Relaxed structures from a DFT study of interstitial H in amorphous In-Ga-Zn oxide (In:Ga:Zn = 3:2:1)

They can include metastable forms and reference structures, such as a clean host or a free molecule. Learned potentials proposed many of the starting structures, and made any amorphous part.

A periodic cell (Ga24HIn36O102Zn12, charge -1), relaxed in r2SCAN:
175
Lattice="13.0751 0 0 0 13.0751 0 0 0 13.0751" pbc="T T T"
O 9.945 2.971 0.002
O 6.482 2.966 0.115
In 7.688 7.362 0.305
O 11.698 0.403 0.459
Zn 0.197 7.212 0.475
In 8.197 1.914 0.625
In 12.265 2.38 0.697
Zn 2.357 2.815 0.686
O 1.128 1.214 0.801
In 9.406 4.785 0.888
O 4.2 6.061 0.852
O 5.953 8.597 0.913
O 10.627 11.079 0.879
O 0.959 11.58 0.942
O 0.525 3.938 1.002
In 7.059 12.079 1.089
O 7.412 5.477 1.203
In 5.603 4.436 1.348
O 3.156 9.112 1.3
Ga 9.448 9.628 1.476
In 12.502 10.192 1.539
O 3.511 13.007 1.494
Ga 4.447 7.747 1.607
O 9.126 0.465 1.82
O 6.584 0.813 2.037
O 3.959 3.129 2.042
Ga 1.69 13.006 2.148
O 10.963 8.766 2.172
Zn 4.694 1.225 2.293
O 0.501 6.817 2.316
O 8.452 8.064 2.272
O 8.096 10.782 2.315
O 10.849 5.198 2.414
In 10.939 12.717 2.396
O 8.615 3.212 2.522
Ga 3.348 10.369 2.729
In 13.03 4.831 2.776
O 12.029 2.574 2.933
O 5.172 10.705 2.862
In 6.747 9.1 3.022
O 12.906 12.889 3.103
In 10.185 7.086 3.262
O 5.301 7.543 3.268
H 11.023 11.031 3.365
O 1.778 1.384 3.491
Zn 10.353 3.542 3.455
O 5.636 4.672 3.503
O 0.033 9.849 3.543
O 2.332 11.727 3.471
In 8.154 1.096 3.59
O 1.811 4.376 3.662
Ga 3.639 4.115 3.807
Zn 7.618 4.479 3.76
In 1.013 7.999 3.857
O 2.867 9.041 3.953
Ga 13.056 1.49 4.101
Zn 8.735 11.356 4.138
O 4.74 0.569 4.299
O 8.909 5.82 4.346
O 9.897 13.032 4.309
Ga 11.308 9.633 4.473
Ga 5.342 6.29 4.632
O 11.64 7.79 4.743
O 9.46 9.661 4.7
In 5.554 11.626 4.694
Ga 3.018 1.141 4.764
In 0.636 11.579 4.764
O 7.445 2.588 4.892
O 7.356 12.642 4.947
O 12.332 5.035 4.983
O 6.866 9.855 4.955
O 3.696 5.643 5.054
O 3.734 2.827 5.187
O 10.319 2.802 5.244
Zn 1.337 4.351 5.472
O 12.696 0.245 5.639
O 0.291 2.652 5.654
Ga 2.989 9.433 5.738
In 5.599 2.012 5.761
O 1.374 7.483 5.785
O 11.947 10.731 5.903
Ga 11.767 3.593 6.049
O 6.547 6.123 5.965
O 4.23 10.909 6.106
O 2.316 0.315 6.22
In 10.779 12.636 6.2
Ga 8.739 2.7 6.272
In 8.621 6.382 6.347
Ga 8.258 9.765 6.279
O 1.564 10.428 6.302
In 12.544 6.652 6.402
O 4.068 8.234 6.575
Zn 0.731 1.179 6.997
O 8.645 4.337 6.955
In 2.965 6.451 6.991
O 9.273 11.315 6.95
O 8.96 1.11 7.141
O 8.845 8.283 7.131
O 5.573 0.292 7.175
O 1.144 5.186 7.182
In 7.533 12.541 7.243
O 6.203 2.97 7.466
O 10.603 6.308 7.478
O 6.926 10.537 7.527
In 3.526 12.368 7.547
Zn 6.305 4.955 7.633
In 0.007 10.078 7.64
In 5.173 9.56 7.748
O 11.625 3.748 7.846
O 12.781 7.984 8.039
O 4.443 5.385 8.085
O 11.078 12.995 8.293
In 10.512 8.097 8.579
In 9.714 4.646 8.721
O 0.549 1.751 8.787
In 0.442 3.923 8.78
O 7.713 5.884 8.769
O 3.649 10.695 8.816
O 0.881 11.694 8.822
In 5.451 1.659 8.923
O 11.374 10.032 8.882
Zn 9.934 11.342 8.898
O 3.56 0.738 9.037
O 2.601 7.378 8.954
Ga 9.685 1.065 9.06
O 5.634 8.067 9.128
O 8.365 12.741 9.327
O 2.434 3.609 9.424
O 9.327 2.754 9.573
Ga 3.983 4.546 9.63
Ga 7.262 7.338 9.748
In 12.627 0.124 9.797
In 0.726 7.314 9.869
O 8.865 8.314 9.91
Ga 2.158 10.859 9.901
Ga 4.092 7.545 10.012
O 5.176 3.29 10.185
O 0.336 5.339 10.297
In 2.362 1.8 10.36
O 1.053 9.387 10.417
O 10.386 4.977 10.611
O 11.614 7.78 10.596
O 5.99 0.649 10.711
O 10.736 0.833 10.713
O 7.063 10.629 10.803
O 4.162 5.91 10.906
O 9.979 10.807 10.915
Ga 7.288 12.477 10.859
In 12.051 9.81 11.031
Zn 10.613 2.988 11.117
O 1.084 0.461 11.199
Ga 8.601 9.625 11.153
O 3.936 8.765 11.4
O 6.794 7.722 11.511
Ga 10.919 6.37 11.61
O 12.362 11.772 11.551
O 12.51 2.995 11.722
O 2.664 11.226 11.652
Zn 5.404 2.286 11.802
O 3.585 1.631 12.147
Ga 0.384 4.551 12.082
In 5.706 9.555 12.062
In 10.349 12.46 12.226
O 2.283 4.227 12.296
O 1.79 7.149 12.277
Ga 3.092 5.859 12.418
In 2.136 9.29 12.454
O 8.198 12.958 12.464
In 3.814 12.686 12.554
O 12.254 5.831 12.749
Ga 0.371 12.843 12.758
O 9.586 6.552 12.883
O 5.542 11.531 12.876
O 13.073 9.092 12.959
O 8.53 9.351 12.956

A periodic cell (Ga24HIn36O102Zn12, charge -1), relaxed in HSE06:
175
Lattice="13.0751 0 0 0 13.0751 0 0 0 13.0751" pbc="T T T"
O 9.905 2.991 0.006
O 6.457 2.94 0.152
In 7.701 7.363 0.293
O 11.693 0.414 0.447
Zn 0.215 7.216 0.495
In 8.192 1.935 0.655
In 12.265 2.38 0.715
O 1.127 1.234 0.812
Zn 2.281 2.901 0.824
In 9.404 4.798 0.899
O 4.223 6.056 0.856
O 5.961 8.595 0.897
O 10.629 11.09 0.881
O 0.939 11.604 0.939
O 0.478 3.955 1.057
In 7.065 12.09 1.058
O 7.41 5.477 1.159
O 3.165 9.107 1.302
In 5.611 4.44 1.354
Ga 9.444 9.637 1.478
In 12.492 10.204 1.528
O 3.499 13.012 1.505
Ga 4.46 7.747 1.596
O 9.136 0.501 1.839
O 6.592 0.791 2.043
O 3.953 3.146 2.067
Ga 1.679 13.004 2.148
O 10.942 8.791 2.214
Zn 4.698 1.222 2.293
O 0.499 6.827 2.344
O 8.441 8.068 2.266
O 8.082 10.791 2.287
O 10.83 5.207 2.435
In 10.937 12.733 2.387
O 8.609 3.226 2.531
Ga 3.342 10.353 2.733
In 13.015 4.865 2.814
O 12.005 2.529 2.935
O 5.157 10.69 2.876
In 6.744 9.104 3.007
O 12.896 12.883 3.095
In 10.152 7.09 3.274
O 5.304 7.551 3.26
H 11.027 11.052 3.346
O 1.774 1.359 3.509
Zn 10.357 3.515 3.451
O 5.651 4.681 3.494
O 0.022 9.829 3.521
O 2.308 11.703 3.456
In 8.151 1.079 3.602
O 1.803 4.367 3.671
Ga 3.632 4.122 3.82
Zn 7.627 4.479 3.776
In 1.025 8.009 3.87
O 2.865 9.042 3.973
Ga 13.052 1.471 4.104
Zn 8.738 11.354 4.115
O 4.745 0.564 4.307
O 9.901 13.028 4.315
O 8.879 5.851 4.367
Ga 11.294 9.606 4.437
Ga 5.348 6.287 4.614
O 11.608 7.772 4.743
O 9.456 9.666 4.684
In 0.611 11.55 4.729
In 5.568 11.622 4.68
Ga 3.026 1.136 4.771
O 7.45 2.568 4.896
O 6.873 9.859 4.928
O 7.358 12.632 4.937
O 12.329 5.014 4.995
O 3.705 5.649 5.048
O 3.752 2.82 5.175
O 10.314 2.801 5.256
Zn 1.32 4.337 5.482
O 12.717 0.208 5.63
O 0.275 2.628 5.654
Ga 3.015 9.494 5.739
In 5.604 2.011 5.756
O 1.334 7.399 5.76
O 11.936 10.705 5.876
O 6.529 6.136 5.967
Ga 11.764 3.573 6.06
O 4.244 10.941 6.104
In 10.798 12.593 6.178
O 2.366 0.335 6.253
Ga 8.735 2.701 6.279
Ga 8.254 9.762 6.258
O 1.528 10.403 6.264
In 8.595 6.377 6.372
In 12.513 6.642 6.392
O 4.026 8.271 6.609
O 9.269 11.31 6.929
Zn 0.746 1.156 6.988
O 8.675 4.338 6.961
In 2.946 6.464 6.986
O 8.847 8.285 7.108
O 5.617 0.316 7.178
O 8.925 1.122 7.162
O 1.162 5.161 7.197
In 7.549 12.532 7.235
O 6.185 3.002 7.44
O 10.598 6.319 7.489
O 6.908 10.537 7.498
Zn 6.261 4.986 7.635
In 13.064 10.075 7.616
In 3.605 12.41 7.554
In 5.165 9.564 7.77
O 11.654 3.768 7.851
O 12.775 7.987 8.011
O 4.399 5.391 8.098
O 11.09 12.998 8.259
In 10.495 8.103 8.57
In 9.742 4.64 8.714
O 7.701 5.906 8.745
O 0.559 1.738 8.779
In 0.469 3.909 8.783
O 3.642 10.724 8.802
O 0.849 11.656 8.835
In 5.496 1.708 8.915
O 11.37 10.018 8.865
Zn 9.951 11.343 8.888
O 3.618 0.773 9.022
Ga 9.701 1.058 9.043
O 2.584 7.377 8.958
O 5.616 8.069 9.136
O 8.413 12.705 9.314
O 2.425 3.59 9.499
O 9.37 2.749 9.561
Ga 3.969 4.542 9.644
Ga 7.257 7.348 9.738
In 12.63 0.12 9.786
In 0.696 7.308 9.819
O 8.853 8.332 9.888
Ga 2.147 10.835 9.891
Ga 4.072 7.54 10.017
O 5.198 3.32 10.185
O 0.349 5.34 10.288
In 2.396 1.754 10.363
O 1.054 9.357 10.419
O 6.12 0.712 10.649
O 10.376 4.996 10.602
O 11.608 7.786 10.584
O 10.748 0.805 10.692
O 7.081 10.639 10.827
Ga 7.338 12.483 10.845
O 4.132 5.911 10.915
O 10.002 10.786 10.923
In 12.065 9.808 11.019
Zn 10.596 3.002 11.131
O 1.061 0.48 11.198
Ga 8.613 9.622 11.155
O 3.945 8.78 11.389
O 6.811 7.737 11.505
O 12.37 11.764 11.546
Ga 10.922 6.376 11.607
O 2.642 11.207 11.646
Zn 5.434 2.267 11.78
O 12.48 3.02 11.767
O 3.646 1.539 12.079
Ga 0.375 4.563 12.078
In 5.715 9.553 12.055
In 10.368 12.449 12.211
O 1.819 7.157 12.338
O 2.254 4.237 12.367
Ga 3.093 5.853 12.442
In 2.14 9.272 12.449
O 8.222 12.945 12.471
In 3.784 12.64 12.588
O 12.27 5.856 12.733
Ga 0.359 12.86 12.754
O 9.596 6.545 12.886
O 5.535 11.524 12.877
O 0.004 9.101 12.969
O 8.564 9.326 12.95

A periodic cell (Ga24In36O102Zn12), relaxed in r2SCAN:
174
Lattice="13.0751 0 0 0 13.0751 0 0 0 13.0751" pbc="T T T"
O 9.935 2.967 0.009
O 6.446 2.988 0.112
In 7.712 7.38 0.328
O 11.689 0.418 0.397
Zn 0.141 7.254 0.469
In 8.155 1.948 0.617
In 12.21 2.396 0.673
O 1.097 1.195 0.829
Zn 2.255 2.859 0.837
In 9.387 4.775 0.925
O 4.167 6.064 0.87
O 5.947 8.584 0.911
O 0.974 11.558 0.934
In 7.072 12.114 1.07
O 0.447 3.882 1.165
O 7.391 5.493 1.214
O 10.631 11.181 1.171
O 3.149 9.108 1.311
In 5.579 4.449 1.358
Ga 9.463 9.635 1.538
O 3.488 12.992 1.529
Ga 4.434 7.743 1.616
In 12.495 10.226 1.59
O 9.047 0.487 1.811
O 6.537 0.824 2.04
O 3.924 3.135 2.075
O 10.992 8.693 2.079
Ga 1.666 12.959 2.159
Zn 4.657 1.235 2.295
O 0.522 6.906 2.313
O 8.449 8.075 2.306
O 8.036 10.773 2.289
In 10.96 13.02 2.382
O 8.595 3.234 2.511
O 10.868 5.148 2.452
Ga 3.326 10.348 2.747
In 13.047 4.968 2.826
O 11.747 2.124 2.884
O 5.139 10.672 2.912
In 6.718 9.105 2.998
O 12.875 12.7 3.137
In 10.184 7.094 3.25
O 5.277 7.559 3.29
Zn 10.356 3.476 3.44
O 1.701 1.334 3.5
O 5.627 4.675 3.512
O 2.306 11.69 3.492
In 8.107 1.088 3.587
O 1.807 4.389 3.679
O 12.928 9.886 3.652
Ga 3.636 4.127 3.833
Zn 7.619 4.497 3.762
In 0.945 8.031 3.924
O 2.797 9.036 3.974
Ga 12.993 1.382 4.116
Zn 8.655 11.339 4.094
O 4.699 0.571 4.308
O 8.911 5.836 4.342
O 9.922 12.885 4.258
Ga 5.346 6.295 4.645
O 9.598 9.736 4.574
In 5.543 11.648 4.7
Ga 2.971 1.132 4.763
O 11.673 7.685 4.797
Ga 11.368 9.505 4.764
In 0.661 11.559 4.848
O 7.426 2.587 4.883
O 6.987 9.929 4.9
O 12.334 4.981 4.985
O 7.337 12.681 4.959
O 3.711 5.632 5.083
O 3.68 2.814 5.206
O 10.291 2.759 5.24
Zn 1.337 4.269 5.488
O 0.252 2.594 5.619
O 12.655 0.202 5.66
In 5.572 2.007 5.753
O 1.355 7.425 5.813
Ga 3.014 9.421 5.751
Ga 11.74 3.542 6.045
O 6.557 6.13 5.974
O 11.956 10.709 6.045
O 4.24 10.896 6.113
O 2.263 0.247 6.192
In 10.737 12.622 6.213
Ga 8.704 2.682 6.279
Ga 8.274 9.776 6.28
O 1.567 10.366 6.345
In 8.635 6.363 6.355
In 12.57 6.557 6.478
O 4.085 8.216 6.583
Zn 0.706 1.15 7.004
O 8.662 4.323 6.954
In 2.965 6.432 7.002
O 8.999 8.298 6.999
O 9.259 11.293 6.954
O 8.962 1.077 7.121
O 5.567 0.28 7.169
O 1.156 5.121 7.192
In 7.516 12.519 7.257
O 6.226 2.963 7.443
O 10.617 6.274 7.517
O 6.921 10.495 7.517
In 3.519 12.368 7.546
Zn 6.297 4.956 7.631
In 0.051 10.05 7.747
O 11.628 3.72 7.841
In 5.155 9.549 7.789
O 4.436 5.363 8.101
O 12.783 7.954 8.077
O 11.07 12.972 8.304
In 10.542 8.078 8.595
In 9.723 4.625 8.726
O 7.726 5.915 8.735
O 0.549 1.731 8.789
In 0.436 3.891 8.799
O 3.654 10.707 8.833
O 0.905 11.713 8.838
In 5.464 1.666 8.912
O 11.38 10.021 8.935
Zn 9.934 11.316 8.927
O 3.555 0.776 8.988
O 2.595 7.365 8.966
Ga 9.685 1.046 9.059
O 5.617 8.048 9.157
O 8.373 12.71 9.32
O 2.407 3.617 9.521
O 9.31 2.734 9.561
Ga 3.977 4.532 9.649
Ga 7.27 7.353 9.738
In 12.614 0.112 9.81
O 8.85 8.373 9.831
In 0.737 7.311 9.919
Ga 2.167 10.872 9.927
Ga 4.075 7.524 10.039
O 5.195 3.293 10.175
O 0.296 5.336 10.288
In 2.369 1.766 10.37
O 1.04 9.402 10.412
O 10.367 4.954 10.63
O 11.603 7.76 10.637
O 6.008 0.655 10.689
O 10.727 0.828 10.717
O 7.057 10.629 10.829
O 4.133 5.889 10.941
Ga 7.289 12.472 10.852
O 9.963 10.791 10.97
Zn 10.586 2.968 11.118
In 12.031 9.794 11.068
O 1.08 0.435 11.2
Ga 8.577 9.591 11.176
O 3.927 8.738 11.433
O 6.881 7.797 11.51
Ga 10.914 6.338 11.635
O 12.341 11.758 11.582
O 12.505 3.003 11.724
O 2.681 11.214 11.67
Zn 5.392 2.277 11.791
Ga 0.363 4.563 12.048
O 3.593 1.604 12.133
In 5.684 9.568 12.074
O 1.745 7.162 12.247
In 10.333 12.45 12.242
O 2.204 4.251 12.414
Ga 3.05 5.87 12.445
In 2.12 9.3 12.476
O 8.2 12.972 12.453
In 3.803 12.682 12.593
O 12.257 5.808 12.785
Ga 0.369 12.838 12.763
O 9.589 6.524 12.912
O 5.532 11.534 12.9
O 13.059 9.129 12.984
O 8.61 9.347 12.987

A periodic cell (Ga24HIn36O102Zn12, charge +1), relaxed in r2SCAN:
175
Lattice="13.0751 0 0 0 13.0751 0 0 0 13.0751" pbc="T T T"
O 6.455 3 0.094
In 7.83 7.478 0.344
O 11.685 0.423 0.402
In 8.161 1.924 0.586
In 12.229 2.403 0.695
Zn 2.287 2.821 0.712
Zn 12.445 7.459 0.682
O 1.094 1.221 0.801
In 9.346 4.753 0.85
O 4.143 6.089 0.869
O 6.033 8.665 0.862
O 1.06 11.616 0.882
In 7.075 12.137 1.032
O 10.734 11.138 1.148
O 7.396 5.567 1.162
O 0.464 3.895 1.259
In 5.618 4.502 1.279
O 3.176 9.074 1.305
O 3.499 0.005 1.529
Ga 4.544 7.787 1.49
In 12.627 10.317 1.609
Ga 9.609 9.655 1.729
O 9.035 0.456 1.797
O 11.15 8.344 1.857
O 6.536 0.848 2.022
O 3.928 3.205 2.031
Ga 1.701 12.977 2.135
Zn 4.684 1.303 2.253
O 7.975 10.817 2.27
O 10.818 5.102 2.412
O 8.495 8.104 2.366
In 10.915 12.935 2.39
O 8.565 3.208 2.454
O 0.496 7.032 2.585
Ga 3.316 10.277 2.758
O 11.729 2.089 2.874
In 12.936 4.936 2.867
H 13.036 7.726 3.027
In 6.745 9.185 2.974
O 5.119 10.671 2.962
O 12.871 12.665 3.09
In 10.114 7.007 3.25
O 5.363 7.575 3.199
Zn 10.312 3.394 3.373
O 1.674 1.36 3.464
O 5.644 4.687 3.488
O 2.32 11.655 3.464
In 8.08 1.049 3.577
O 13.023 9.783 3.559
Ga 3.71 4.183 3.702
O 1.883 4.814 3.672
O 10.039 10.06 3.659
Zn 7.624 4.389 3.757
In 2.186 6.998 3.969
O 2.928 8.944 3.998
Ga 12.963 1.327 4.09
Zn 8.637 11.287 4.162
O 4.666 0.712 4.304
O 8.834 5.763 4.332
O 9.869 12.946 4.287
Ga 5.507 6.345 4.571
Ga 11.474 9.455 4.572
Ga 2.925 1.217 4.747
In 0.613 11.455 4.744
In 5.47 11.721 4.699
O 7.419 2.587 4.872
O 12.353 5.028 4.939
O 3.762 5.865 4.914
O 11.371 7.657 4.86
O 7.183 9.969 4.9
O 7.264 12.702 4.967
O 10.308 2.83 5.22
O 3.525 2.986 5.154
O 0.272 2.605 5.539
Zn 1.555 4.092 5.51
O 12.675 0.163 5.629
In 5.529 2.067 5.748
O 1.447 7.454 5.821
Ga 2.925 9.427 5.769
Ga 11.786 3.591 5.993
O 6.56 6.245 6.009
O 11.894 10.642 5.955
O 4.206 10.918 6.111
O 2.306 0.394 6.226
Ga 8.738 2.706 6.242
In 10.741 12.56 6.18
In 8.67 6.369 6.33
In 12.593 6.642 6.359
O 1.551 10.461 6.351
Ga 8.052 9.773 6.534
O 4.014 8.263 6.65
O 9.058 8.347 6.854
O 9.176 11.274 6.888
Zn 0.663 1.141 6.992
O 8.575 4.324 6.97
O 8.947 1.106 7.096
O 1.214 5.094 7.121
O 5.538 0.327 7.151
In 2.939 6.487 7.15
In 7.492 12.588 7.228
O 6.082 3.042 7.425
O 10.606 6.276 7.481
In 3.476 12.4 7.545
Zn 6.328 5.013 7.647
O 6.782 10.567 7.626
In 0.013 10.073 7.706
O 11.648 3.74 7.784
In 5.022 9.583 7.88
O 12.804 7.955 8.028
O 4.443 5.392 8.103
O 11.054 12.951 8.255
In 10.564 8.09 8.539
In 9.744 4.621 8.685
O 7.746 5.988 8.725
O 0.53 1.762 8.77
In 0.44 3.929 8.764
O 0.867 11.747 8.806
In 5.435 1.683 8.901
O 11.367 10.037 8.9
O 3.582 10.765 8.862
Zn 9.9 11.306 8.934
O 3.543 0.781 9.018
Ga 9.696 1.052 9.011
O 2.605 7.389 9.059
O 5.608 8.088 9.21
O 8.381 12.719 9.278
O 9.332 2.736 9.522
O 2.405 3.663 9.521
Ga 3.999 4.542 9.653
Ga 7.313 7.445 9.707
O 8.851 8.528 9.698
In 12.608 0.123 9.783
In 0.727 7.335 9.985
Ga 2.089 10.931 9.955
Ga 4.097 7.514 10.118
O 5.202 3.298 10.177
O 0.24 5.347 10.266
In 2.35 1.806 10.359
O 0.991 9.441 10.403
O 10.393 4.917 10.589
O 11.584 7.772 10.609
O 6.029 0.689 10.665
O 10.744 0.836 10.679
Ga 7.318 12.518 10.827
O 7.111 10.686 10.886
O 4.204 5.864 10.974
O 9.964 10.805 10.962
Zn 10.608 2.945 11.1
In 11.995 9.817 11.066
O 1.113 0.416 11.168
Ga 8.592 9.563 11.239
O 7.061 7.974 11.493
O 3.977 8.686 11.539
Ga 10.926 6.309 11.564
O 12.351 11.784 11.557
O 2.699 11.163 11.679
Zn 5.392 2.269 11.784
O 12.518 3.049 11.772
Ga 0.36 4.635 12.041
In 5.686 9.662 12.045
O 1.738 7.153 12.082
O 3.567 1.645 12.151
In 10.35 12.455 12.229
O 2.177 4.282 12.418
Ga 3.026 5.901 12.416
O 8.221 13.021 12.427
In 2.087 9.228 12.469
In 3.733 12.695 12.594
Ga 0.359 12.871 12.739
O 12.253 5.862 12.798
O 9.6 6.487 12.839
O 5.493 11.598 12.897
O 13.049 9.162 12.989
O 9.928 2.951 13.052
O 8.824 9.352 13.059

A periodic cell (Ga24HIn36O102Zn12, charge +1), relaxed in HSE06:
175
Lattice="13.0751 0 0 0 13.0751 0 0 0 13.0751" pbc="T T T"
O 6.422 2.974 0.132
In 7.833 7.469 0.334
O 11.675 0.431 0.39
In 8.148 1.94 0.618
In 12.209 2.404 0.712
Zn 12.44 7.478 0.685
O 1.088 1.249 0.808
Zn 2.164 2.945 0.921
In 9.337 4.76 0.873
O 4.148 6.091 0.867
O 6.037 8.656 0.852
O 1.062 11.652 0.855
In 7.096 12.142 1.012
O 7.384 5.561 1.124
O 10.738 11.137 1.163
In 5.612 4.508 1.28
O 3.175 9.06 1.306
O 0.395 3.86 1.407
O 3.497 0.014 1.527
Ga 4.552 7.786 1.485
In 12.642 10.364 1.584
Ga 9.62 9.637 1.722
O 9.032 0.482 1.816
O 11.13 8.316 1.863
O 6.539 0.827 2.028
O 3.904 3.23 2.063
Ga 1.703 12.981 2.121
Zn 4.686 1.313 2.24
O 7.971 10.818 2.249
O 10.796 5.108 2.449
O 8.478 8.097 2.35
In 10.907 12.939 2.382
O 8.565 3.232 2.454
O 0.51 7.05 2.609
Ga 3.311 10.248 2.762
O 11.69 2.021 2.877
In 12.901 5.006 2.925
H 13.06 7.766 3.016
In 6.75 9.189 2.955
O 5.107 10.648 2.971
O 12.862 12.641 3.069
O 5.37 7.589 3.19
In 10.08 7.018 3.265
Zn 10.314 3.36 3.369
O 2.301 11.626 3.431
O 1.672 1.335 3.472
O 5.656 4.698 3.475
O 13.008 9.777 3.516
In 8.071 1.019 3.589
Ga 3.711 4.206 3.734
O 1.874 4.828 3.691
O 10.02 10.011 3.654
Zn 7.632 4.396 3.767
In 2.181 7.002 4.005
O 2.922 8.937 4.024
Ga 12.958 1.3 4.079
Zn 8.641 11.264 4.15
O 4.674 0.704 4.303
O 9.872 12.916 4.286
O 8.8 5.805 4.358
Ga 5.517 6.352 4.549
Ga 11.476 9.434 4.538
Ga 2.937 1.221 4.742
In 0.609 11.428 4.709
In 5.475 11.723 4.67
O 11.377 7.644 4.848
O 7.427 2.567 4.864
O 3.774 5.877 4.886
O 7.186 9.954 4.881
O 12.367 5.014 4.989
O 7.262 12.681 4.957
O 3.562 2.973 5.144
O 10.3 2.825 5.227
O 0.252 2.581 5.525
Zn 1.488 4.118 5.503
O 12.693 0.125 5.605
In 5.537 2.069 5.734
O 1.413 7.384 5.841
Ga 2.965 9.486 5.773
O 11.893 10.613 5.928
Ga 11.777 3.562 6.008
O 6.536 6.249 6.007
O 4.224 10.947 6.1
O 2.347 0.392 6.226
Ga 8.726 2.71 6.247
In 10.765 12.51 6.155
O 1.525 10.436 6.314
In 8.634 6.37 6.366
In 12.556 6.644 6.379
Ga 8.041 9.765 6.517
O 3.975 8.293 6.693
O 9.032 8.34 6.874
O 9.17 11.265 6.852
Zn 0.687 1.113 6.965
O 8.623 4.328 6.972
O 5.585 0.351 7.142
O 8.907 1.122 7.115
O 1.249 5.057 7.154
In 2.907 6.507 7.183
In 7.51 12.575 7.215
O 6.088 3.071 7.388
O 10.603 6.295 7.496
In 3.563 12.445 7.532
O 6.768 10.561 7.604
Zn 6.275 5.045 7.653
In 0.004 10.063 7.683
O 11.677 3.754 7.793
In 5.019 9.584 7.912
O 12.8 7.96 8.033
O 4.392 5.393 8.125
O 11.062 12.958 8.211
In 10.554 8.094 8.552
O 0.547 1.747 8.739
In 9.786 4.612 8.674
O 7.722 6.01 8.696
In 0.478 3.9 8.761
O 3.581 10.803 8.839
O 0.834 11.716 8.812
In 5.492 1.733 8.88
O 11.364 10.028 8.884
Zn 9.922 11.312 8.923
O 3.601 0.84 8.961
Ga 9.705 1.049 8.987
O 2.594 7.397 9.084
O 5.592 8.088 9.228
O 8.425 12.684 9.261
O 9.369 2.735 9.509
O 2.391 3.648 9.633
Ga 3.983 4.534 9.678
Ga 7.308 7.447 9.708
O 8.855 8.514 9.717
In 12.612 0.129 9.758
Ga 2.084 10.918 9.935
In 0.715 7.338 9.984
Ga 4.084 7.509 10.144
O 5.234 3.329 10.165
O 0.241 5.346 10.235
In 2.405 1.752 10.356
O 0.992 9.433 10.405
O 6.155 0.74 10.59
O 10.756 0.818 10.646
O 10.379 4.943 10.579
O 11.586 7.784 10.621
Ga 7.367 12.515 10.812
O 7.133 10.686 10.898
O 4.171 5.858 10.995
O 9.99 10.793 10.972
Zn 10.578 2.961 11.113
In 12.015 9.829 11.054
O 1.078 0.457 11.152
Ga 8.614 9.565 11.243
O 7.059 7.963 11.494
O 3.991 8.71 11.538
Ga 10.918 6.318 11.571
O 12.359 11.789 11.553
Zn 5.437 2.25 11.75
O 2.681 11.16 11.663
O 12.471 3.081 11.82
O 3.659 1.525 12.048
Ga 0.338 4.651 11.992
In 5.713 9.651 12.046
O 1.749 7.171 12.065
In 10.369 12.464 12.2
Ga 3.003 5.901 12.44
O 8.245 13.011 12.431
O 2.106 4.317 12.524
In 2.094 9.228 12.457
In 3.739 12.642 12.618
Ga 0.355 12.908 12.724
O 12.267 5.883 12.786
O 9.601 6.471 12.85
O 5.513 11.582 12.896
O 13.063 9.178 13
O 9.886 2.964 13.06
O 8.837 9.33 13.054
